Relaxed crystal structures

Na2InBi (Fm-3m), relaxed in r2SCAN:
{"group": "Fm-3m", "cell": {"a": 7.602}, "sites": [["In", "4a", 0, 0, 0], ["Na", "8c", 0.25, 0.25, 0.25], ["Bi", "4b", 0.5, 0.5, 0.5]]}
